Relaxed structures from a DFT study of an adlayer of Me-amd on Al-terminated RuAl(100)

They can include metastable forms and reference structures, such as a clean host or a free molecule. Learned potentials proposed many of the starting structures, and made any amorphous part.

A slab (Al48C24H54N12Ru36), relaxed in rev-vdW-DF2 with the first 48 atoms held:
174
Lattice="10.7907 0 0 -4.1503 9.9606 0 0 0 27.5" pbc="T T F"
Al 0 0 6
Al 4.15 0.83 6
Al 8.3 1.66 6
Al 1.66 2.49 6
Al 5.81 3.32 6
Al -0.83 4.15 6
Al 3.32 4.98 6
Al 7.471 5.81 6
Al 0.83 6.64 6
Al 4.98 7.471 6
Al -1.66 8.3 6
Al 2.49 9.131 6
Ru 2.075 0.415 7.496
Ru 6.225 1.245 7.496
Ru -0.415 2.075 7.496
Ru 3.735 2.905 7.496
Ru 7.886 3.735 7.496
Ru 1.245 4.565 7.496
Ru 5.395 5.395 7.496
Ru -1.245 6.225 7.496
Ru 2.905 7.056 7.496
Ru 7.055 7.886 7.496
Ru 0.415 8.716 7.496
Ru 4.565 9.546 7.496
Al 0 0 8.993
Al 4.15 0.83 8.993
Al 8.3 1.66 8.993
Al 1.66 2.49 8.993
Al 5.81 3.32 8.993
Al -0.83 4.15 8.993
Al 3.32 4.98 8.993
Al 7.471 5.81 8.993
Al 0.83 6.64 8.993
Al 4.98 7.471 8.993
Al -1.66 8.3 8.993
Al 2.49 9.131 8.993
Ru 2.075 0.415 10.489
Ru 6.225 1.245 10.489
Ru -0.415 2.075 10.489
Ru 3.735 2.905 10.489
Ru 7.886 3.735 10.489
Ru 1.245 4.565 10.489
Ru 5.395 5.395 10.489
Ru -1.245 6.225 10.489
Ru 2.905 7.056 10.489
Ru 7.055 7.886 10.489
Ru 0.415 8.716 10.489
Ru 4.565 9.546 10.489
Al 4.152 0.845 11.99
Al 8.303 1.642 11.966
Al 1.666 2.508 12
Al 5.789 3.309 11.961
Al -0.818 4.161 11.989
Al 3.313 4.945 11.971
Al 7.489 5.825 11.98
Al 0.808 6.616 11.963
Al 5 7.486 11.975
Al -1.667 8.287 11.962
Al 2.495 9.155 11.972
Al 6.625 9.958 11.968
Ru 2.033 0.369 13.504
Ru -0.449 2.03 13.534
Ru 7.847 3.67 13.499
Ru 5.385 5.352 13.474
Ru 2.878 7.008 13.456
Ru 0.391 8.664 13.487
Ru 6.256 1.334 13.557
Ru 3.769 2.939 13.605
Ru 1.291 4.635 13.59
Ru -1.218 6.281 13.579
Ru 7.106 7.961 13.57
Ru 4.586 9.583 13.556
Al 4.15 0.802 14.724
Al 1.645 2.479 14.744
Al -0.822 4.148 14.7
Al 7.478 5.816 14.695
Al 5.017 7.459 14.686
Al 2.482 9.149 14.668
Al 3.345 4.972 15.047
Al 8.304 1.631 15.123
Al 0.73 6.647 15.123
Al -1.671 8.331 15.115
Al 6.548 9.955 15.138
Al 5.775 3.373 15.157
H 2.983 7.392 15.95
H 8.178 4.103 16.345
H 5.676 5.91 16.383
H 2.069 0.849 16.488
H 0.643 9.313 16.515
H 7.362 5.684 16.632
H 2.321 8.954 16.594
H 3.747 0.818 16.708
H 6.007 1.125 16.652
H 1.042 2.289 16.744
H -0.644 2.994 16.688
H 4.713 7.383 16.709
C 2.426 7.841 16.787
N 3.722 5.469 16.855
N 1.195 7.147 16.937
N -1.339 8.834 16.946
N 0.115 0.405 17.013
N 8 1.672 17.013
N 6.21 3.871 17.011
C 7.435 4.599 16.98
C 4.871 6.307 16.996
C 1.27 1.256 17.106
C -0.21 9.715 17.059
H 7.198 7.643 17.19
H 4.57 9.145 17.204
H 2.451 3.367 17.319
H 1.151 4.568 17.285
C 6.747 1.091 17.463
C -0.933 3.103 17.749
H 3.006 7.824 17.718
H 6.826 0.07 17.843
H 4.205 2.379 17.758
C 1.992 4.188 17.876
H -0.92 6.063 17.881
C 8.622 2.341 18.047
H -1.057 4.158 17.989
H 7.801 4.755 18.005
C 3.029 5.245 18.032
H 5.205 6.361 18.043
H 1.622 1.36 18.146
H 0.066 9.872 18.112
C 10.297 0.146 18.24
C -3.101 7.645 18.172
C -1.965 8.613 18.181
C 4.931 9.256 18.229
H 6.396 1.659 18.315
C 5.687 3.846 18.322
C 0.777 7.269 18.271
H -0.124 2.716 18.377
H 8.01 6.631 18.423
C 4.607 2.854 18.657
C -0.27 6.309 18.73
H 5.092 8.272 18.688
H 1.625 3.793 18.831
H 4.155 9.734 18.837
H 6.95 7.905 18.93
N 1.371 8.154 18.992
H 0.182 5.378 19.091
N 3.334 5.858 19.127
H 3.794 3.332 19.207
N 6.185 4.655 19.196
N -1.523 9.202 19.238
H 4.99 2.065 19.321
N 8.14 2.33 19.255
N -0.035 0.634 19.351
H -0.876 6.717 19.544
H 8.704 4.22 20.058
H -0.888 2.923 20.319
C 8.818 3.135 20.253
C 2.704 5.464 20.374
H 1.615 5.621 20.397
C 1.221 8.318 20.408
C 10.055 0.26 20.568
H 9.003 0.597 20.561
H 2.878 4.401 20.63
C 5.822 4.618 20.589
H -2.941 8.282 20.591
C -2.037 8.913 20.551
H 0.803 9.318 20.615
H 5.886 9.126 20.74
H 5.183 3.772 20.899
H 5.307 5.555 20.852
H 0.592 7.566 20.919
H 2.222 8.287 20.872
H -1.265 8.401 21.149
H -2.256 9.858 21.069
H 8.38 2.93 21.24
H 6.738 4.581 21.199
H 3.129 6.059 21.194
H -0.236 0.72 21.432

A slab (Al48C24H54N12Ru36), relaxed in rev-vdW-DF2 with the first 48 atoms held:
174
Lattice="10.7907 0 0 -4.1503 9.9606 0 0 0 27.5" pbc="T T F"
Al 0 0 6
Al 4.15 0.83 6
Al 8.3 1.66 6
Al 1.66 2.49 6
Al 5.81 3.32 6
Al -0.83 4.15 6
Al 3.32 4.98 6
Al 7.471 5.81 6
Al 0.83 6.64 6
Al 4.98 7.471 6
Al -1.66 8.3 6
Al 2.49 9.131 6
Ru 2.075 0.415 7.496
Ru 6.225 1.245 7.496
Ru -0.415 2.075 7.496
Ru 3.735 2.905 7.496
Ru 7.886 3.735 7.496
Ru 1.245 4.565 7.496
Ru 5.395 5.395 7.496
Ru -1.245 6.225 7.496
Ru 2.905 7.056 7.496
Ru 7.055 7.886 7.496
Ru 0.415 8.716 7.496
Ru 4.565 9.546 7.496
Al 0 0 8.993
Al 4.15 0.83 8.993
Al 8.3 1.66 8.993
Al 1.66 2.49 8.993
Al 5.81 3.32 8.993
Al -0.83 4.15 8.993
Al 3.32 4.98 8.993
Al 7.471 5.81 8.993
Al 0.83 6.64 8.993
Al 4.98 7.471 8.993
Al -1.66 8.3 8.993
Al 2.49 9.131 8.993
Ru 2.075 0.415 10.489
Ru 6.225 1.245 10.489
Ru -0.415 2.075 10.489
Ru 3.735 2.905 10.489
Ru 7.886 3.735 10.489
Ru 1.245 4.565 10.489
Ru 5.395 5.395 10.489
Ru -1.245 6.225 10.489
Ru 2.905 7.056 10.489
Ru 7.055 7.886 10.489
Ru 0.415 8.716 10.489
Ru 4.565 9.546 10.489
Al 4.152 0.845 11.99
Al 8.303 1.642 11.966
Al 1.667 2.508 12
Al 5.789 3.309 11.961
Al -0.818 4.161 11.989
Al 3.313 4.944 11.972
Al 7.489 5.825 11.98
Al 0.808 6.616 11.963
Al 5 7.486 11.975
Al -1.667 8.287 11.962
Al 2.495 9.155 11.972
Al 6.625 9.958 11.968
Ru 2.033 0.369 13.504
Ru -0.449 2.03 13.534
Ru 7.847 3.67 13.499
Ru 5.386 5.351 13.474
Ru 2.878 7.007 13.455
Ru 0.391 8.664 13.488
Ru 6.256 1.335 13.557
Ru 3.77 2.938 13.606
Ru 1.291 4.634 13.59
Ru -1.218 6.281 13.578
Ru 7.107 7.961 13.57
Ru 4.586 9.583 13.556
Al 4.15 0.802 14.724
Al 1.646 2.478 14.744
Al -0.822 4.148 14.699
Al 7.479 5.816 14.695
Al 5.017 7.459 14.686
Al 2.482 9.148 14.668
Al 3.346 4.971 15.047
Al 8.305 1.631 15.122
Al 0.73 6.646 15.123
Al -1.67 8.331 15.115
Al 6.548 9.955 15.137
Al 5.776 3.373 15.161
H 2.982 7.389 15.948
H 8.18 4.102 16.342
H 5.677 5.909 16.381
H 2.069 0.849 16.493
H 0.644 9.314 16.517
H 6.01 1.118 16.642
H 7.365 5.685 16.631
H 2.322 8.951 16.594
H 3.748 0.819 16.709
H 1.04 2.289 16.745
H -0.646 2.999 16.696
H 4.712 7.381 16.706
C 2.426 7.838 16.786
N 3.724 5.466 16.854
N 1.195 7.144 16.936
N -1.338 8.834 16.947
N 0.114 0.404 17.012
N 7.998 1.67 17.012
N 6.213 3.873 17.016
C 7.439 4.6 16.98
C 4.872 6.306 16.994
C 1.268 1.256 17.108
C -0.209 9.716 17.06
H 7.2 7.642 17.191
H 4.569 9.143 17.198
H 2.463 3.358 17.328
H 1.159 4.555 17.284
C 6.745 1.089 17.457
H 3.006 7.819 17.717
H 6.824 0.071 17.843
H 4.217 2.374 17.784
C -0.935 3.1 17.757
C 2 4.181 17.88
H -0.919 6.06 17.88
C 8.618 2.337 18.049
H -1.06 4.153 18.003
H 7.809 4.757 18.002
C 3.032 5.242 18.032
H 5.206 6.362 18.04
H 1.617 1.361 18.149
H 0.067 9.873 18.114
C 10.295 0.142 18.238
C -3.099 7.646 18.173
C -1.964 8.613 18.182
C 4.929 9.252 18.224
H 6.386 1.66 18.304
C 5.695 3.854 18.329
C 0.777 7.267 18.27
H -0.127 2.71 18.384
H 8.01 6.632 18.426
C 4.62 2.861 18.677
C -0.269 6.305 18.729
H 5.09 8.268 18.682
H 1.631 3.789 18.835
H 4.152 9.729 18.831
H 6.951 7.907 18.93
N 1.372 8.152 18.991
H 0.185 5.375 19.088
N 3.335 5.858 19.126
H 3.807 3.339 19.225
N 6.195 4.67 19.196
N -1.521 9.202 19.239
H 5.011 2.08 19.347
N 8.133 2.322 19.256
N -0.039 0.627 19.351
H -0.875 6.713 19.545
H 8.701 4.209 20.062
H -0.899 2.906 20.331
C 8.808 3.124 20.258
C 2.708 5.465 20.374
H 1.617 5.609 20.395
C 1.221 8.316 20.406
C 10.05 0.247 20.566
H 8.997 0.584 20.559
H 2.895 4.406 20.637
C 5.837 4.643 20.59
H -2.937 8.28 20.593
C -2.035 8.914 20.552
H 0.802 9.315 20.613
H 5.883 9.114 20.734
H 5.3 5.57 20.843
H 5.219 3.785 20.914
H 0.594 7.563 20.919
H 2.223 8.287 20.87
H -2.259 9.859 21.068
H 8.362 2.921 21.242
H 6.756 4.636 21.198
H 3.124 6.071 21.191
H -1.262 8.406 21.152
H -0.242 0.706 21.433

A slab (Al48C24H54N12Ru36), relaxed in rev-vdW-DF2 with the first 48 atoms held:
174
Lattice="10.7907 0 0 -4.1503 9.9606 0 0 0 27.5" pbc="T T F"
Al 0 0 6
Al 4.15 0.83 6
Al 8.3 1.66 6
Al 1.66 2.49 6
Al 5.81 3.32 6
Al -0.83 4.15 6
Al 3.32 4.98 6
Al 7.471 5.81 6
Al 0.83 6.64 6
Al 4.98 7.471 6
Al -1.66 8.3 6
Al 2.49 9.131 6
Ru 2.075 0.415 7.496
Ru 6.225 1.245 7.496
Ru -0.415 2.075 7.496
Ru 3.735 2.905 7.496
Ru 7.886 3.735 7.496
Ru 1.245 4.565 7.496
Ru 5.395 5.395 7.496
Ru -1.245 6.225 7.496
Ru 2.905 7.056 7.496
Ru 7.055 7.886 7.496
Ru 0.415 8.716 7.496
Ru 4.565 9.546 7.496
Al 0 0 8.993
Al 4.15 0.83 8.993
Al 8.3 1.66 8.993
Al 1.66 2.49 8.993
Al 5.81 3.32 8.993
Al -0.83 4.15 8.993
Al 3.32 4.98 8.993
Al 7.471 5.81 8.993
Al 0.83 6.64 8.993
Al 4.98 7.471 8.993
Al -1.66 8.3 8.993
Al 2.49 9.131 8.993
Ru 2.075 0.415 10.489
Ru 6.225 1.245 10.489
Ru -0.415 2.075 10.489
Ru 3.735 2.905 10.489
Ru 7.886 3.735 10.489
Ru 1.245 4.565 10.489
Ru 5.395 5.395 10.489
Ru -1.245 6.225 10.489
Ru 2.905 7.056 10.489
Ru 7.055 7.886 10.489
Ru 0.415 8.716 10.489
Ru 4.565 9.546 10.489
Al 4.16 0.854 11.982
Al 8.275 1.644 11.966
Al 1.676 2.506 11.987
Al 5.809 3.297 11.967
Al -0.821 4.174 11.982
Al 3.295 4.964 11.966
Al 7.486 5.826 11.987
Al 0.828 6.617 11.966
Al 4.99 7.494 11.982
Al -1.686 8.284 11.966
Al 2.506 9.146 11.987
Al 6.639 9.937 11.966
Ru 2.059 0.369 13.493
Ru -0.451 2.029 13.473
Ru 7.869 3.69 13.493
Ru 5.36 5.349 13.473
Ru 2.889 7.01 13.493
Ru 0.379 8.669 13.473
Ru 6.241 1.285 13.583
Ru 3.786 2.988 13.581
Ru 1.261 4.605 13.583
Ru -1.195 6.308 13.581
Ru 7.071 7.925 13.583
Ru 4.615 9.628 13.58
Al 4.136 0.839 14.709
Al 1.682 2.472 14.709
Al -0.845 4.159 14.709
Al 7.493 5.792 14.709
Al 4.965 7.48 14.709
Al 2.512 9.112 14.709
Al 0.03 0.014 15.086
Al 8.195 1.656 15.13
Al 5.841 3.335 15.086
Al 3.216 4.976 15.13
Al 0.861 6.655 15.087
Al -1.765 8.296 15.131
H -0.395 2.426 16.104
H 5.416 5.748 16.104
H 0.436 9.068 16.104
H 3.804 0.615 16.668
H 2.333 1.014 16.706
H 1.285 2.461 16.703
H -1.177 3.934 16.666
H 8.145 4.334 16.718
H 7.097 5.78 16.701
H 4.634 7.256 16.666
H 3.165 7.654 16.723
H 2.117 9.1 16.7
N 0.33 0.525 16.918
C -1.015 2.847 16.903
N 6.14 3.845 16.919
C 4.796 6.169 16.904
N 1.159 7.165 16.919
C -0.184 9.488 16.904
N 8.572 2.089 16.978
N 3.593 5.41 16.978
N -1.388 8.73 16.978
C 1.426 1.419 17.129
C 7.235 4.74 17.133
C 2.254 8.06 17.134
H 4.955 1.732 17.212
H 3.596 2.858 17.244
H -0.025 5.051 17.211
H -1.384 6.178 17.243
H 5.786 8.371 17.215
H 4.427 9.498 17.247
H 6.542 0.728 17.731
H 1.562 4.049 17.731
H 7.372 7.37 17.731
C 4.434 2.463 17.831
C -0.547 5.782 17.83
C 5.265 9.104 17.833
H -0.485 2.88 17.867
H 5.326 6.201 17.867
H 0.346 9.52 17.868
C 10.408 0.221 18.074
C 5.426 3.541 18.074
C 0.445 6.859 18.074
H 1.569 1.613 18.203
H 7.369 4.94 18.206
H 2.386 8.262 18.208
C 8.06 2.126 18.284
C 3.081 5.447 18.284
C -1.899 8.766 18.285
C 7.043 1.083 18.637
C 2.063 4.403 18.636
C -2.917 7.723 18.637
H 4.052 1.948 18.72
H -0.929 5.266 18.719
H 4.884 8.59 18.724
H 7.514 0.212 19.11
N 8.553 2.996 19.097
H 2.534 3.531 19.108
N 3.573 6.317 19.097
H -2.446 6.851 19.108
N -1.407 9.636 19.098
N -0.124 0.783 19.206
N 5.683 4.101 19.207
N 0.702 7.419 19.208
H 6.289 1.457 19.336
H 1.31 4.776 19.337
H 7.121 8.096 19.337
C 10.012 0.317 20.412
C 5.028 3.633 20.412
C 0.047 6.95 20.412
H 8.945 0.578 20.46
C 8.23 3.068 20.496
H 3.962 3.902 20.462
H 0.104 5.852 20.549
C 3.25 6.39 20.496
H -1.019 7.218 20.462
C -1.729 9.707 20.497
H 5.085 2.535 20.55
H 5.927 9.181 20.555
H 2.008 0.745 20.718
H 7.815 4.066 20.716
H 2.836 7.388 20.716
H 7.512 2.315 20.872
H 2.532 5.637 20.872
H -2.447 8.955 20.873
H 9.159 2.968 21.082
H 4.18 6.289 21.082
H -0.798 9.606 21.083
H -0.297 0.783 21.284
H 5.513 4.093 21.285
H 0.532 7.409 21.286
